Relaxed surfaces of AuSn (P63/mmc)

Miller indices refer to the conventional cell with roughly a = 4.3 Å, c = 5.5 Å. A slab's termination, or an adsorbate's site, needn't be the most stable one. Unless it was free, the lattice is the bulk crystal's, which may come from another functional.

A (10-10) slab (6 Au and 6 Sn atoms), relaxed in RPBE:
12
Lattice="4.4614 0 0 0 5.7206 0 0 0 24.5832" pbc="T T F"
Sn 0 4.29 7.348
Au 2.231 0.003 8.503
Au 2.231 2.857 8.503
Sn 0 1.43 9.62
Sn 2.231 4.29 11.086
Au 0 0 12.292
Au 0 2.86 12.292
Sn 2.231 1.43 13.497
Sn 0 4.29 14.963
Au 2.231 2.863 16.08
Au 2.231 5.717 16.08
Sn 0 1.43 17.235

A (10-10) slab with H added as an adsorbate (12 Au, 1 H and 12 Sn atoms), relaxed in RPBE with the first 14 atoms held:
25
Lattice="4.4614 5.7206 0 -4.4614 5.7206 0 0 0 24.5832" pbc="T T F"
Sn 0 4.29 6.098
Sn 0 10.011 6.098
Au -2.231 5.724 7.253
Au 2.231 5.724 7.253
Au -2.231 8.578 7.253
Au 2.231 8.578 7.253
Sn 0 1.43 8.37
Sn 0 7.151 8.37
Sn -2.231 4.29 9.836
Sn 2.231 4.29 9.836
Au 0 0 11.042
Au 0 2.86 11.042
Au 0 5.721 11.042
Au 0 8.581 11.042
Sn -2.21 7.151 12.262
Sn 2.21 7.151 12.262
Sn 0 4.365 13.7
Sn 0 9.936 13.7
Au -2.23 2.874 14.886
Au 2.23 2.874 14.886
Au -2.231 5.706 14.886
Au 2.231 5.706 14.886
Sn 0 1.43 15.9
Sn 0 7.151 16.002
H 0 1.43 17.662

A (10-10) slab with H added as an adsorbate (12 Au, 1 H and 12 Sn atoms), relaxed in RPBE with the first 14 atoms held:
25
Lattice="4.4614 5.7206 0 -4.4614 5.7206 0 0 0 24.5832" pbc="T T F"
Sn 0 4.29 6.098
Sn 0 10.011 6.098
Au -2.231 5.724 7.253
Au 2.231 5.724 7.253
Au -2.231 8.578 7.253
Au 2.231 8.578 7.253
Sn 0 1.43 8.37
Sn 0 7.151 8.37
Sn -2.231 4.29 9.836
Sn 2.231 4.29 9.836
Au 0 0 11.042
Au 0 2.86 11.042
Au 0 5.721 11.042
Au 0 8.581 11.042
Sn -2.231 7.129 12.304
Sn 2.231 7.173 12.304
Sn 0.02 4.29 13.66
Sn -0.02 10.011 13.66
Au 2.231 2.885 14.898
Au -2.231 5.75 14.907
Au 2.231 5.696 14.898
Au 2.231 8.552 14.907
Sn 0 1.43 16.044
H -2.231 4.29 15.968
Sn 0 7.151 16.044

A (10-10) slab with O2H added as an adsorbate (12 Au, 1 H, 2 O and 12 Sn atoms), relaxed in RPBE with the first 14 atoms held:
27
Lattice="4.4614 5.7206 0 -4.4614 5.7206 0 0 0 24.5832" pbc="T T F"
Sn 0 4.29 6.098
Sn 0 10.011 6.098
Au -2.231 5.724 7.253
Au 2.231 5.724 7.253
Au -2.231 8.578 7.253
Au 2.231 8.578 7.253
Sn 0 1.43 8.37
Sn 0 7.151 8.37
Sn -2.231 4.29 9.836
Sn 2.231 4.29 9.836
Au 0 0 11.042
Au 0 2.86 11.042
Au 0 5.721 11.042
Au 0 8.581 11.042
Sn 2.206 7.148 12.29
Sn -2.206 7.154 12.278
Sn 0.017 4.352 13.68
Sn 0.008 9.956 13.678
Au -2.195 5.704 14.879
Au 2.222 5.71 14.914
Au -2.199 8.601 14.888
Au 2.215 8.598 14.894
Sn 0.02 1.433 15.909
Sn 0 7.154 16.037
O -0.101 1.421 17.993
O -3.199 7.127 18.563
H 1.245 2.254 19.05

A (10-12) slab (8 Au and 8 Sn atoms), relaxed in RPBE:
16
Lattice="4.4614 0 0 0 9.6144 0 0 0 21.9429" pbc="T T F"
Sn 2.231 9.172 7.112
Au 0 1.276 7.49
Au 2.231 6.154 7.695
Sn 2.231 3.34 7.777
Sn 0 6.314 9.457
Au 0 3.358 9.663
Au 2.231 8.285 9.827
Sn 0 0.468 10.305
Sn 2.231 3.234 11.638
Au 0 5.032 12.116
Au 2.231 0.344 12.28
Sn 2.231 7.003 12.486
Sn 0 0.362 14.166
Au 0 7.163 14.248
Au 2.231 2.426 14.453
Sn 0 4.144 14.831

A (10-12) slab with H added as an adsorbate (16 Au, 1 H and 16 Sn atoms), relaxed in RPBE with the first 16 atoms held:
33
Lattice="8.9228 0 0 0 9.6144 0 0 0 21.9429" pbc="T T F"
Sn 2.231 9.172 5.862
Sn 6.692 9.172 5.862
Au 0 1.276 6.24
Au 4.461 1.276 6.24
Au 2.231 6.154 6.445
Au 6.692 6.154 6.445
Sn 2.231 3.34 6.527
Sn 6.692 3.34 6.527
Sn 0 6.314 8.207
Sn 4.461 6.314 8.207
Au 0 3.358 8.413
Au 4.461 3.358 8.413
Au 2.231 8.285 8.577
Au 6.692 8.285 8.577
Sn 0 0.468 9.055
Sn 4.461 0.468 9.055
Sn 2.239 3.206 10.382
Sn 6.684 3.206 10.382
Au 4.461 5.02 10.85
Au 0 5.023 10.916
Au 2.237 0.282 11.072
Au 6.686 0.282 11.072
Sn 2.24 6.981 11.216
Sn 6.683 6.981 11.216
Sn 4.461 0.31 12.934
Sn 0 0.411 12.854
Au 4.461 7.123 13.013
Au 0 6.872 13.092
Au 2.278 2.395 13.225
Au 6.644 2.395 13.225
Sn 4.461 4.17 13.575
Sn 0 4.028 13.658
H 0 8.24 14.093

A (10-12) slab with H added as an adsorbate (16 Au, 1 H and 16 Sn atoms), relaxed in RPBE with the first 16 atoms held:
33
Lattice="8.9228 0 0 0 9.6144 0 0 0 21.9429" pbc="T T F"
Sn 2.231 9.172 5.862
Sn 6.692 9.172 5.862
Au 0 1.276 6.24
Au 4.461 1.276 6.24
Au 2.231 6.154 6.445
Au 6.692 6.154 6.445
Sn 2.231 3.34 6.527
Sn 6.692 3.34 6.527
Sn 0 6.314 8.207
Sn 4.461 6.314 8.207
Au 0 3.358 8.413
Au 4.461 3.358 8.413
Au 2.231 8.285 8.577
Au 6.692 8.285 8.577
Sn 0 0.468 9.055
Sn 4.461 0.468 9.055
Sn 2.235 3.232 10.312
Sn 6.688 3.232 10.312
Au 0 5.016 10.821
Au 4.461 5.204 10.909
Au 2.104 0.372 11.069
Au 6.819 0.372 11.069
Sn 2.144 6.976 11.223
Sn 6.779 6.976 11.223
Au 4.461 8.475 11.829
Sn 0 0.342 13.039
Au 2.121 2.381 13.214
Au 6.801 2.381 13.214
Au 0 7.139 13.164
Sn 4.461 3.91 13.343
Sn 0 4.24 13.556
Sn 4.461 0.762 13.797
H 4.461 4.866 14.818

A (10-12) slab with O2H added as an adsorbate (16 Au, 1 H, 2 O and 16 Sn atoms), relaxed in RPBE with the first 16 atoms held:
35
Lattice="8.9228 0 0 0 9.6144 0 0 0 21.9429" pbc="T T F"
Sn 2.231 9.172 5.862
Sn 6.692 9.172 5.862
Au 0 1.276 6.24
Au 4.461 1.276 6.24
Au 2.231 6.154 6.445
Au 6.692 6.154 6.445
Sn 2.231 3.34 6.527
Sn 6.692 3.34 6.527
Sn 0 6.314 8.207
Sn 4.461 6.314 8.207
Au 0 3.358 8.413
Au 4.461 3.358 8.413
Au 2.231 8.285 8.577
Au 6.692 8.285 8.577
Sn 0 0.468 9.055
Sn 4.461 0.468 9.055
Sn 2.211 3.181 10.35
Sn 6.708 3.185 10.359
Au -0.001 5.157 10.879
Au 4.456 4.843 11.034
Sn 2.466 6.875 11.087
Sn 6.443 6.879 11.089
Au 1.978 0.438 11.174
Au 6.92 0.432 11.158
Au 8.916 7.917 11.833
Au 4.451 8.747 11.793
Au 2.245 2.433 13.316
Au 6.565 2.37 13.327
Sn 8.888 0.614 13.355
Sn 8.84 3.975 13.393
Sn 4.429 4.112 13.744
Sn 4.372 0.764 14.006
H 0.631 6.94 14.578
O 8.658 5.3 14.993
O 0.963 6.124 15.008

A (10-12) slab (16 Au and 16 Sn atoms), relaxed in RPBE with the first 16 atoms held:
32
Lattice="8.9228 0 0 0 9.6144 0 0 0 21.9429" pbc="T T F"
Sn 2.231 9.172 5.862
Sn 6.692 9.172 5.862
Au 0 1.276 6.24
Au 4.461 1.276 6.24
Au 2.231 6.154 6.445
Au 6.692 6.154 6.445
Sn 2.231 3.34 6.527
Sn 6.692 3.34 6.527
Sn 0 6.314 8.207
Sn 4.461 6.314 8.207
Au 0 3.358 8.413
Au 4.461 3.358 8.413
Au 2.231 8.285 8.577
Au 6.692 8.285 8.577
Sn 0 0.468 9.055
Sn 4.461 0.468 9.055
Sn 2.153 3.175 10.434
Sn 6.768 3.177 10.427
Au 8.922 5.14 10.942
Au 4.46 4.818 11.008
Au 2.035 0.382 11.136
Au 6.879 0.381 11.127
Sn 6.473 6.85 11.073
Sn 2.447 6.85 11.072
Au 4.459 8.66 11.842
Au 8.921 7.894 11.937
Sn 8.912 0.704 13.256
Au 2.281 2.425 13.297
Au 6.61 2.413 13.285
Sn 8.903 4.028 13.51
Sn 4.452 4.13 13.744
Sn 4.443 0.784 13.962

A (10-10) slab with S added as an adsorbate (12 Au, 1 S and 12 Sn atoms), relaxed in RPBE with the first 14 atoms held:
25
Lattice="4.4614 5.7206 0 -4.4614 5.7206 0 0 0 24.5832" pbc="T T F"
Sn 0 4.29 6.098
Sn 0 10.011 6.098
Au -2.231 5.724 7.253
Au 2.231 5.724 7.253
Au -2.231 8.578 7.253
Au 2.231 8.578 7.253
Sn 0 1.43 8.37
Sn 0 7.151 8.37
Sn -2.231 4.29 9.836
Sn 2.231 4.29 9.836
Au 0 0 11.042
Au 0 2.86 11.042
Au 0 5.721 11.042
Au 0 8.581 11.042
Sn -2.232 7.191 12.304
Sn 2.232 7.191 12.304
Sn 0.003 4.119 13.569
Sn 0.001 9.996 13.633
Au -2.154 5.63 14.631
Au 2.158 5.63 14.633
Au -2.25 8.505 15.083
Au 2.254 8.505 15.082
Sn 0.001 6.998 16.032
Sn 0.002 3.268 16.824
S -0.004 5.487 18.014

A (10-10) slab with S added as an adsorbate (12 Au, 1 S and 12 Sn atoms), relaxed in RPBE with the first 14 atoms held:
25
Lattice="4.4614 5.7206 0 -4.4614 5.7206 0 0 0 24.5832" pbc="T T F"
Sn 0 4.29 6.098
Sn 0 10.011 6.098
Au -2.231 5.724 7.253
Au 2.231 5.724 7.253
Au -2.231 8.578 7.253
Au 2.231 8.578 7.253
Sn 0 1.43 8.37
Sn 0 7.151 8.37
Sn -2.231 4.29 9.836
Sn 2.231 4.29 9.836
Au 0 0 11.042
Au 0 2.86 11.042
Au 0 5.721 11.042
Au 0 8.581 11.042
Sn -2.222 7.142 12.327
Sn 2.222 7.142 12.327
Sn 0 4.297 13.575
Sn 0 9.719 13.715
Au -2.232 5.593 14.839
Au 2.232 5.593 14.839
Au -2.291 8.471 15.015
Au 2.291 8.471 15.015
Sn 0 7.045 15.967
S 0 2.723 16.394
Sn 0 0.213 16.55

A (10-10) slab with S added as an adsorbate (12 Au, 1 S and 12 Sn atoms), relaxed in RPBE with the first 14 atoms held:
25
Lattice="4.4614 5.7206 0 -4.4614 5.7206 0 0 0 24.5832" pbc="T T F"
Sn 0 4.29 6.098
Sn 0 10.011 6.098
Au -2.231 5.724 7.253
Au 2.231 5.724 7.253
Au -2.231 8.578 7.253
Au 2.231 8.578 7.253
Sn 0 1.43 8.37
Sn 0 7.151 8.37
Sn -2.231 4.29 9.836
Sn 2.231 4.29 9.836
Au 0 0 11.042
Au 0 2.86 11.042
Au 0 5.721 11.042
Au 0 8.581 11.042
Sn 2.231 7.105 12.249
Sn -2.231 7.175 12.335
Sn 0.107 4.483 13.652
Sn -0.107 10.203 13.652
Au -2.231 2.923 14.537
Au -2.231 5.719 14.715
Au 2.231 3.037 14.9
Au 2.231 5.925 15.102
Sn 0.309 1.499 16.326
Sn -0.309 7.219 16.326
S -2.231 5.74 17.339

A (10-10) slab with S added as an adsorbate (12 Au, 1 S and 12 Sn atoms), relaxed in RPBE with the first 14 atoms held:
25
Lattice="4.4614 5.7206 0 -4.4614 5.7206 0 0 0 24.5832" pbc="T T F"
Sn 0 4.29 6.098
Sn 0 10.011 6.098
Au -2.231 5.724 7.253
Au 2.231 5.724 7.253
Au -2.231 8.578 7.253
Au 2.231 8.578 7.253
Sn 0 1.43 8.37
Sn 0 7.151 8.37
Sn -2.231 4.29 9.836
Sn 2.231 4.29 9.836
Au 0 0 11.042
Au 0 2.86 11.042
Au 0 5.721 11.042
Au 0 8.581 11.042
Sn -2.22 7.151 12.25
Sn 2.22 7.151 12.25
Sn 0 4.334 13.669
Sn 0 9.967 13.669
Au -2.221 5.714 14.839
Au 2.221 5.714 14.839
Au -2.221 8.587 14.839
Au 2.221 8.587 14.839
Sn 0 1.43 16.03
Sn 0 7.151 16.009
S 0 1.43 18.315

A (10-10) slab (12 Au and 12 Sn atoms), relaxed in RPBE with the first 14 atoms held:
24
Lattice="4.4614 5.7206 0 -4.4614 5.7206 0 0 0 24.5832" pbc="T T F"
Sn 0 4.29 6.098
Sn 0 10.011 6.098
Au -2.231 5.724 7.253
Au 2.231 5.724 7.253
Au -2.231 8.578 7.253
Au 2.231 8.578 7.253
Sn 0 1.43 8.37
Sn 0 7.151 8.37
Sn -2.231 4.29 9.836
Sn 2.231 4.29 9.836
Au 0 0 11.042
Au 0 2.86 11.042
Au 0 5.721 11.042
Au 0 8.581 11.042
Sn -2.231 7.137 12.274
Sn 2.231 7.137 12.274
Sn 0 4.256 13.718
Sn 0 9.975 13.711
Au -2.24 5.687 14.859
Au 2.24 5.687 14.859
Au -2.223 8.56 14.854
Au 2.223 8.56 14.854
Sn 0 1.415 16.003
Sn 0 7.114 16.003

A (10-12) slab with S added as an adsorbate (16 Au, 1 S and 16 Sn atoms), relaxed in RPBE with the first 16 atoms held:
33
Lattice="8.9228 0 0 0 9.6144 0 0 0 21.9429" pbc="T T F"
Sn 2.231 9.172 5.862
Sn 6.692 9.172 5.862
Au 0 1.276 6.24
Au 4.461 1.276 6.24
Au 2.231 6.154 6.445
Au 6.692 6.154 6.445
Sn 2.231 3.34 6.527
Sn 6.692 3.34 6.527
Sn 0 6.314 8.207
Sn 4.461 6.314 8.207
Au 0 3.358 8.413
Au 4.461 3.358 8.413
Au 2.231 8.285 8.577
Au 6.692 8.285 8.577
Sn 0 0.468 9.055
Sn 4.461 0.468 9.055
Sn 2.231 3.233 10.34
Sn 6.692 3.262 10.369
Au 0.035 5.028 10.884
Au 4.426 5.028 10.884
Au 2.231 0.254 11.045
Au 6.692 0.404 11.003
Sn 6.692 7.064 11.173
Sn 2.231 6.97 11.287
Sn 4.61 0.38 13.003
Sn 8.774 0.38 13.003
Au 4.523 7.231 12.997
Au 8.861 7.231 12.997
Au 2.231 2.016 13.1
Au 6.692 2.449 13.333
Sn 4.587 4.419 13.679
Sn 8.797 4.419 13.679
S 2.231 3.775 14.721

A (10-12) slab with S added as an adsorbate (16 Au, 1 S and 16 Sn atoms), relaxed in RPBE with the first 16 atoms held:
33
Lattice="8.9228 0 0 0 9.6144 0 0 0 21.9429" pbc="T T F"
Sn 2.231 9.172 5.862
Sn 6.692 9.172 5.862
Au 0 1.276 6.24
Au 4.461 1.276 6.24
Au 2.231 6.154 6.445
Au 6.692 6.154 6.445
Sn 2.231 3.34 6.527
Sn 6.692 3.34 6.527
Sn 0 6.314 8.207
Sn 4.461 6.314 8.207
Au 0 3.358 8.413
Au 4.461 3.358 8.413
Au 2.231 8.285 8.577
Au 6.692 8.285 8.577
Sn 0 0.468 9.055
Sn 4.461 0.468 9.055
Sn 2.14 3.272 10.348
Sn 6.784 3.262 10.352
Au 4.463 4.921 10.904
Au 2.281 0.395 11.003
Au 6.635 0.374 11.013
Au 0 5.292 11.014
Sn 2.486 7.015 11.204
Sn 6.445 7.004 11.205
Au 0.005 8.237 11.715
Sn 4.455 0.263 12.895
Au 2.216 2.239 13.219
Au 6.716 2.234 13.213
Au 4.453 7.174 13.308
Sn 0.002 3.924 13.471
Sn 4.467 3.859 13.543
Sn 0.006 0.545 13.658
S 4.469 5.659 15.171

A (10-12) slab (16 Au and 16 Sn atoms), relaxed in RPBE with the first 16 atoms held:
32
Lattice="8.9228 0 0 0 9.6144 0 0 0 21.9429" pbc="T T F"
Sn 2.231 9.172 5.862
Sn 6.692 9.172 5.862
Au 0 1.276 6.24
Au 4.461 1.276 6.24
Au 2.231 6.154 6.445
Au 6.692 6.154 6.445
Sn 2.231 3.34 6.527
Sn 6.692 3.34 6.527
Sn 0 6.314 8.207
Sn 4.461 6.314 8.207
Au 0 3.358 8.413
Au 4.461 3.358 8.413
Au 2.231 8.285 8.577
Au 6.692 8.285 8.577
Sn 0 0.468 9.055
Sn 4.461 0.468 9.055
Sn 2.231 3.241 10.388
Sn 6.692 3.232 10.387
Au 4.468 5.033 10.859
Au 8.916 5.033 10.859
Au 2.231 0.337 11.044
Au 6.692 0.332 11.046
Sn 2.231 7.014 11.249
Sn 6.692 7.015 11.258
Sn 0.001 0.32 12.924
Sn 4.46 0.32 12.924
Au 0.001 7.127 13.012
Au 4.46 7.127 13.012
Au 2.231 2.419 13.195
Au 6.692 2.396 13.201
Sn 4.469 4.133 13.577
Sn 8.915 4.133 13.577
